Relaxed point defects in SnPOF7 (Pbca)

Each is one defect in a periodic cell, named by the atoms that it adds and removes. Nearby atoms may have rearranged, and its site needn't be the most stable one. Unless it was free, the lattice is the bulk crystal's, which may come from another functional.

Hf in place of one Sn atom (F56HfO8P8Sn7, charge +2), loosely relaxed in r2SCAN+rVV10:
80
Lattice="-10.0151 0 0 0 0 -10.4497 0 -11.0096 0" pbc="T T T"
F -1.835 -6.662 -10.059
F -9.964 -0.248 -9.978
F -2.939 -1.306 -9.753
Sn -6.393 -4.862 -9.724
O -5.444 -3.026 -9.713
F -7.298 -6.762 -9.623
F -4.587 -5.722 -9.17
F -5.326 -0.606 -9.153
P -8.927 -7.267 -8.959
F -9.228 -5.797 -8.793
P -5.424 -2.015 -8.639
F -0.239 -7.843 -8.472
F -8.092 -7.919 -7.87
F -6.806 -4.69 -7.869
F -5.443 -7.985 -7.781
F -3.087 -7.823 -7.765
F -1.634 -2.309 -7.835
F -6.69 -1.989 -7.812
F -9.298 -2.428 -7.661
F -4.324 -2.242 -7.646
F -1.905 -5.022 -7.522
F -3.005 -10.56 -7.429
P -4.274 -7.784 -6.838
P -0.529 -2.276 -6.813
F -4.379 -6.354 -6.388
F -0.501 -0.838 -6.358
F -9.523 -5.721 -6.294
F -5.439 -0.24 -6.245
O -4.288 -8.76 -5.738
Sn -1.467 -5.213 -5.66
O -0.628 -3.253 -5.727
Sn -3.481 -10.692 -5.576
F -6.861 -6.666 -5.628
F -1.908 -7.081 -5.462
F -3.052 -1.539 -5.347
F -8.151 -1.24 -5.346
F -2.993 -4.442 -4.804
Sn -8.308 -5.883 -4.651
F -7.83 -4.016 -4.736
F -7.148 -9.63 -4.627
O -9.19 -7.791 -4.633
Sn -6.601 -0.452 -4.59
F -2.078 -9.95 -4.541
O -5.722 -2.281 -4.359
F -9.692 -10.178 -4.272
F -0.241 -5.352 -3.981
F -5.443 -4.75 -3.996
F -4.8 -10.804 -3.886
P -9.576 -8.809 -3.672
P -5.525 -3.38 -3.401
F -0.816 -8.51 -2.902
F -7.835 -6.179 -2.805
F -1.643 -3.505 -2.741
F -3.483 -8.821 -2.605
F -4.268 -3.224 -2.595
F -7.38 -0.51 -2.599
F -8.584 -9.038 -2.509
F -9.299 -3.25 -2.521
F -5.808 -8.414 -2.332
F -3.12 -6.157 -2.315
F -6.611 -3.416 -2.35
F -2.727 -0.992 -2.242
F -0.097 -0.154 -1.951
P -0.547 -3.485 -1.719
P -4.551 -8.742 -1.556
F -0.418 -4.879 -1.18
F -4.783 -10.163 -1.092
F -5.399 -5.33 -0.97
Hf -8.4 -0.155 -0.847
O -0.684 -2.438 -0.69
Sn -1.763 -0.635 -0.635
F -2.138 -9.772 -0.463
O -4.319 -7.823 -0.434
Sn -3.384 -5.929 -0.426
F -2.912 -4.063 -0.357
F -0.041 -8.671 -0.267
F -7.963 -4.316 -0.2
F -7.329 -9.833 -0.079
F -7.657 -1.688 -0.087
O -8.933 -7.784 -0.034

Hf in place of one Sn atom (F56HfO8P8Sn7, charge -2), loosely relaxed in r2SCAN+rVV10:
80
Lattice="-10.0151 0 0 0 0 -10.4497 0 -11.0096 0" pbc="T T T"
F -7.899 -1.349 -10.221
F -3.195 -1.309 -10.177
F -1.959 -6.817 -10.08
Sn -6.752 -5.183 -10.081
O -5.662 -3.07 -9.995
Hf -8.573 -10.58 -9.927
O -9.531 -8.757 -9.602
F -4.639 -5.836 -9.466
F -7.73 -7.348 -9.374
F -0.5 -0.279 -9.337
F -5.454 -0.688 -9.184
F -9.568 -6.16 -9.019
P -5.542 -2.17 -8.863
P -9.243 -7.633 -8.648
F -8.034 -10.607 -8.089
F -6.87 -4.883 -8.103
F -4.344 -2.428 -7.961
F -5.62 -7.92 -7.9
F -3.255 -7.657 -7.912
F -9.341 -2.428 -7.915
F -1.691 -2.221 -7.934
F -0.564 -7.737 -7.793
F -6.674 -2.2 -7.848
F -3.132 -10.377 -7.677
F -1.901 -4.875 -7.557
F -8.417 -7.856 -7.347
P -4.442 -7.657 -6.995
P -0.507 -2.192 -7.004
F -0.391 -0.752 -6.575
F -4.585 -6.234 -6.534
F -5.408 -0.247 -6.392
F -9.532 -5.66 -6.3
O -4.38 -8.634 -5.895
O -0.56 -3.134 -5.883
Sn -3.49 -10.549 -5.797
Sn -1.461 -5.051 -5.7
F -2.901 -1.36 -5.619
F -8.058 -1.348 -5.553
F -2.109 -6.85 -5.475
F -6.845 -6.79 -5.354
F -1.972 -9.715 -4.983
F -7.185 -9.66 -4.923
F -2.944 -4.155 -4.892
F -7.75 -4.096 -4.792
Sn -6.58 -0.467 -4.714
Sn -8.376 -5.906 -4.623
O -9.368 -7.781 -4.534
O -5.555 -2.288 -4.549
F -4.678 -10.728 -4.124
F -9.665 -10.199 -3.995
F -0.265 -5.223 -4.042
F -5.27 -4.692 -4.049
P -9.53 -8.79 -3.485
P -5.337 -3.297 -3.501
F -7.014 -0.593 -2.845
F -3.359 -8.933 -2.742
F -8.012 -6.115 -2.739
F -4.072 -3.055 -2.727
F -5.685 -8.586 -2.631
F -0.724 -8.554 -2.62
F -1.252 -3.187 -2.563
F -8.387 -8.85 -2.501
F -6.417 -3.316 -2.451
F -9.049 -3.076 -2.461
F -2.189 -0.57 -2.469
F -2.643 -6.338 -2.368
P -4.486 -8.874 -1.738
F -4.994 -5.353 -1.556
F -0.547 -4.903 -1.351
P -0.146 -3.4 -1.417
F -4.707 -10.304 -1.312
F -9.795 -10.753 -1.197
O -4.345 -7.904 -0.662
Sn -3.348 -5.919 -0.601
Sn -1.658 -0.553 -0.607
O -0.643 -2.289 -0.514
F -2.27 -9.737 -0.405
F -7.086 -9.706 -0.31
F -2.826 -4.094 -0.268
F -8.987 -3.781 -0.338

Hf in place of one Sn atom (F56HfO8P8Sn7, charge -1, atomic moments summing to 0.8 μB), loosely relaxed in r2SCAN+rVV10:
80
Lattice="-10.0151 0 0 0 0 -10.4497 0 -11.0096 0" pbc="T T T"
F -7.356 -6.97 -10.231
Sn -6.736 -5.098 -10.165
F -7.801 -1.374 -10.164
F -3.122 -1.375 -10.179
Hf -8.489 -10.607 -9.99
F -2.04 -6.878 -10.008
O -5.582 -3.093 -9.948
O -9.488 -8.653 -9.816
F -4.814 -5.82 -9.382
F -0.417 -0.239 -9.354
F -9.71 -6.225 -9.181
F -5.359 -0.709 -9.146
P -5.435 -2.185 -8.817
P -9.556 -7.659 -8.749
F -7.183 -4.908 -8.26
F -8.101 -10.44 -8.123
F -3.358 -7.633 -7.884
F -4.225 -2.454 -7.944
F -9.266 -2.378 -7.852
F -1.61 -2.157 -7.924
F -5.706 -7.948 -7.807
F -0.695 -7.896 -7.794
F -8.37 -7.651 -7.809
F -6.558 -2.237 -7.795
F -3.015 -10.338 -7.617
F -1.998 -4.866 -7.542
P -0.451 -2.158 -6.962
P -4.515 -7.67 -6.923
F -4.661 -6.246 -6.462
F -0.33 -0.734 -6.491
F -5.325 -0.245 -6.357
F -9.648 -5.732 -6.342
O -0.548 -3.142 -5.879
O -4.382 -8.649 -5.836
Sn -3.421 -10.536 -5.746
Sn -1.525 -5.005 -5.685
F -7.962 -1.322 -5.553
F -2.81 -1.346 -5.594
F -6.98 -6.811 -5.519
F -2.162 -6.812 -5.464
F -1.927 -9.663 -4.929
F -7.109 -9.647 -4.877
F -7.785 -4.094 -4.945
F -2.988 -4.101 -4.848
Sn -8.432 -5.888 -4.681
Sn -6.502 -0.457 -4.676
O -9.389 -7.774 -4.537
O -5.491 -2.303 -4.527
F -4.605 -10.743 -4.073
F -0.301 -5.207 -4.056
F -9.601 -10.193 -3.975
F -5.317 -4.733 -4.014
P -9.516 -8.777 -3.476
P -5.352 -3.327 -3.484
F -7.975 -6.013 -2.813
F -6.964 -0.604 -2.815
F -3.343 -8.906 -2.669
F -5.682 -8.619 -2.583
F -0.717 -8.572 -2.612
F -4.122 -3.163 -2.634
F -8.377 -8.784 -2.485
F -6.482 -3.321 -2.481
F -1.306 -3.257 -2.469
F -9.096 -3.187 -2.484
F -2.109 -0.62 -2.458
F -2.873 -6.234 -2.306
P -4.489 -8.891 -1.687
P -0.148 -3.464 -1.391
F -4.661 -10.324 -1.259
F -5.214 -5.39 -1.349
F -9.717 -10.81 -1.227
F -0.578 -4.952 -1.239
O -4.372 -7.926 -0.595
Sn -1.592 -0.602 -0.603
Sn -3.451 -5.977 -0.484
O -0.547 -2.336 -0.458
F -2.19 -9.783 -0.388
F -7.007 -9.708 -0.318
F -8.919 -3.857 -0.344
F -2.92 -4.162 -0.143

Hf in place of one Sn atom (F56HfO8P8Sn7, charge +1, atomic moments summing to 0.9 μB), loosely relaxed in r2SCAN+rVV10:
80
Lattice="-10.0151 0 0 0 0 -10.4497 0 -11.0096 0" pbc="T T T"
F -9.43 -9.274 -10.311
F -7.556 -1.472 -10.33
F -6.79 -6.879 -9.963
F -1.801 -6.551 -10.043
F -2.929 -1.386 -9.798
F -9.969 -0.515 -9.827
Sn -6.411 -5.015 -9.712
O -5.488 -3.105 -9.67
P -9.372 -7.755 -9.34
F -4.451 -5.62 -9.159
F -5.279 -0.687 -9.068
F -9.272 -6.332 -8.749
F -0.616 -8.223 -8.643
P -5.442 -2.109 -8.593
F -8.247 -8.402 -8.541
F -3.284 -7.848 -7.832
F -6.769 -4.775 -7.842
F -1.598 -2.216 -7.831
F -5.64 -7.975 -7.727
F -6.69 -2.044 -7.739
F -1.985 -4.89 -7.565
F -9.266 -2.378 -7.574
F -4.339 -2.338 -7.593
F -3.106 -10.576 -7.407
P -4.427 -7.774 -6.851
P -0.525 -2.221 -6.777
F -4.478 -6.34 -6.411
F -9.592 -5.645 -6.37
F -0.492 -0.794 -6.29
F -5.523 -0.234 -6.128
O -4.379 -8.735 -5.737
F -6.936 -6.745 -5.685
Sn -1.531 -5.174 -5.723
O -0.685 -3.211 -5.712
F -1.969 -7.048 -5.598
Sn -3.551 -10.651 -5.541
F -3.094 -1.487 -5.271
F -8.204 -1.201 -5.152
Sn -8.359 -5.863 -4.759
F -3.064 -4.445 -4.84
F -7.831 -4.01 -4.84
O -9.279 -7.763 -4.661
F -2.086 -9.856 -4.624
F -7.172 -9.566 -4.574
Sn -6.648 -0.387 -4.426
F -9.705 -10.138 -4.162
O -5.77 -2.227 -4.243
F -0.301 -5.346 -4.06
F -5.468 -4.695 -3.914
F -4.81 -10.737 -3.808
P -9.592 -8.739 -3.63
P -5.566 -3.336 -3.3
F -7.873 -6.104 -2.911
F -0.823 -8.448 -2.839
F -1.662 -3.474 -2.842
F -9.314 -3.242 -2.696
F -3.36 -8.809 -2.56
F -8.565 -8.876 -2.497
F -4.306 -3.161 -2.504
F -7.372 -0.407 -2.447
F -5.681 -8.431 -2.299
F -3.017 -6.123 -2.305
F -6.67 -3.394 -2.273
F -2.588 -0.889 -2.247
P -0.534 -3.485 -1.852
F -9.995 -0.065 -1.807
P -4.427 -8.727 -1.503
F -0.388 -4.891 -1.355
F -4.603 -10.152 -1.037
F -5.28 -5.195 -0.996
O -0.628 -2.463 -0.803
Hf -8.345 -10.96 -0.625
Sn -1.67 -0.659 -0.575
O -4.187 -7.781 -0.413
O -9.296 -7.237 -0.361
Sn -3.352 -5.83 -0.432
F -2.768 -3.992 -0.423
F -2.015 -9.795 -0.328
F -6.976 -9.742 -0.225
F -7.978 -4.283 -0.099

Hf in place of one Sn atom (F112HfO16P16Sn15), loosely relaxed in r2SCAN+rVV10:
160
Lattice="-10.0151 0 -10.4497 -10.0151 0 10.4497 -10.0151 11.0096 0" pbc="T T T"
F -14.667 5.251 -9.303
F -20.385 10.748 -9.328
F -17.023 6.081 -8.065
F -10.733 3.121 -7.874
F -13.372 3.302 -7.932
F -19.33 8.588 -7.822
F -16.659 8.792 -7.742
F -13.027 0.581 -7.615
P -20.547 8.811 -6.954
P -14.509 3.304 -6.942
F -14.609 4.73 -6.473
F -20.444 10.236 -6.485
O -14.394 2.316 -5.863
O -20.659 7.824 -5.874
Sn -13.461 0.419 -5.749
Sn -11.579 5.924 -5.742
F -16.983 4.234 -5.558
F -18.069 9.743 -5.572
F -12.144 4.095 -5.54
F -22.915 9.597 -5.548
F -11.975 1.267 -4.892
F -7.133 1.411 -4.913
F -13.069 6.778 -4.894
F -17.907 6.918 -4.909
Sn -18.47 5.087 -4.707
Sn -16.586 10.591 -4.708
O -9.385 3.191 -4.588
O -15.656 8.693 -4.589
F -14.666 0.248 -4.075
F -4.656 0.25 -4.079
F -20.386 5.759 -4.079
F -10.372 5.756 -4.074
F -9.601 0.777 -3.979
F -15.441 6.28 -3.979
P -9.501 2.203 -3.51
P -15.54 7.705 -3.51
F -18.03 4.923 -2.841
F -8.015 4.927 -2.841
F -17.031 10.429 -2.844
F -13.361 2.205 -2.711
F -21.682 7.707 -2.706
F -11.671 7.705 -2.71
F -15.713 2.421 -2.588
F -10.715 2.423 -2.64
F -5.712 2.422 -2.588
F -24.339 7.926 -2.639
F -19.33 7.923 -2.585
F -14.325 7.926 -2.641
F -18.383 2.2 -2.517
F -8.362 2.204 -2.522
F -16.678 7.709 -2.521
F -13.021 4.926 -2.389
F -22.028 10.427 -2.388
F -12.054 10.42 -2.38
P -14.497 2.203 -1.719
P -4.498 2.201 -1.718
P -20.545 7.702 -1.715
P -10.535 7.705 -1.717
F -14.59 0.775 -1.254
F -4.603 0.775 -1.251
F -10.433 6.278 -1.25
F -9.656 0.248 -1.151
F -15.376 5.755 -1.152
F -20.446 6.276 -1.247
O -14.383 3.189 -0.64
O -4.384 3.191 -0.642
O -20.66 8.691 -0.638
O -10.65 8.693 -0.641
Sn -23.476 5.083 -0.523
Sn -13.458 5.091 -0.52
Sn -21.586 10.589 -0.521
Sn -11.592 10.599 -0.516
F -16.927 1.279 -0.328
F -6.966 1.27 -0.335
F -12.133 1.411 -0.323
F -2.152 1.416 -0.321
F -18.071 6.774 -0.335
F -8.054 6.774 -0.331
F -22.916 6.917 -0.324
F -12.899 6.921 -0.32
F -17.138 4.092 0.314
F -7.134 4.086 0.316
F -21.987 4.238 0.328
F -11.97 4.236 0.33
F -27.849 9.592 0.285
F -17.908 9.596 0.321
F -23.074 9.738 0.332
F -13.082 9.732 0.33
Hf -18.412 0.399 0.463
Sn -8.451 0.419 0.519
Sn -16.583 5.924 0.517
Sn -6.569 5.915 0.517
O -19.394 2.341 0.642
O -9.384 2.316 0.635
O -25.648 7.808 0.645
O -15.655 7.822 0.637
F -14.665 5.256 1.148
F -20.384 10.761 1.149
F -9.598 4.732 1.243
F -15.442 10.236 1.247
F -19.618 4.765 1.254
F -25.425 10.219 1.262
P -19.529 3.331 1.706
P -9.5 3.305 1.712
P -25.529 8.791 1.726
P -15.539 8.81 1.715
F -18.007 0.543 2.322
F -8.015 0.582 2.387
F -17.02 6.086 2.385
F -13.372 3.302 2.517
F -21.68 8.808 2.518
F -11.671 8.805 2.509
F -15.725 3.086 2.639
F -10.715 3.086 2.581
F -5.709 3.084 2.639
F -24.318 8.566 2.599
F -19.328 8.589 2.64
F -14.325 8.589 2.585
F -18.398 3.328 2.71
F -8.363 3.302 2.703
F -16.676 8.806 2.705
F -13.021 0.581 2.84
F -22.038 6.091 2.842
F -12.016 6.085 2.834
P -14.509 3.306 3.508
P -20.543 8.81 3.509
F -14.608 4.732 3.976
F -20.443 10.236 3.977
F -19.677 5.264 4.077
F -9.66 5.254 4.074
F -25.392 10.758 4.072
F -15.38 10.762 4.076
O -14.393 2.317 4.585
O -20.661 7.823 4.588
Sn -13.46 0.42 4.709
Sn -11.577 5.926 4.702
F -12.139 4.095 4.902
F -16.98 4.239 4.894
F -22.914 9.598 4.903
F -18.071 9.744 4.896
F -17.905 6.921 5.545
F -11.974 1.272 5.559
F -7.131 1.415 5.553
F -13.064 6.778 5.554
Sn -18.47 5.089 5.741
Sn -16.582 10.594 5.742
O -9.386 3.189 5.866
O -15.655 8.696 5.866
F -9.606 0.775 6.471
F -15.439 6.28 6.472
P -9.508 2.2 6.943
P -15.538 7.705 6.942
F -17.023 10.436 7.615
F -13.377 2.205 7.74
F -10.721 2.425 7.812
F -16.676 7.71 7.932
F -19.334 7.922 7.864
F -13.025 4.926 8.057
F -9.696 0.241 9.27
F -15.379 5.755 9.297
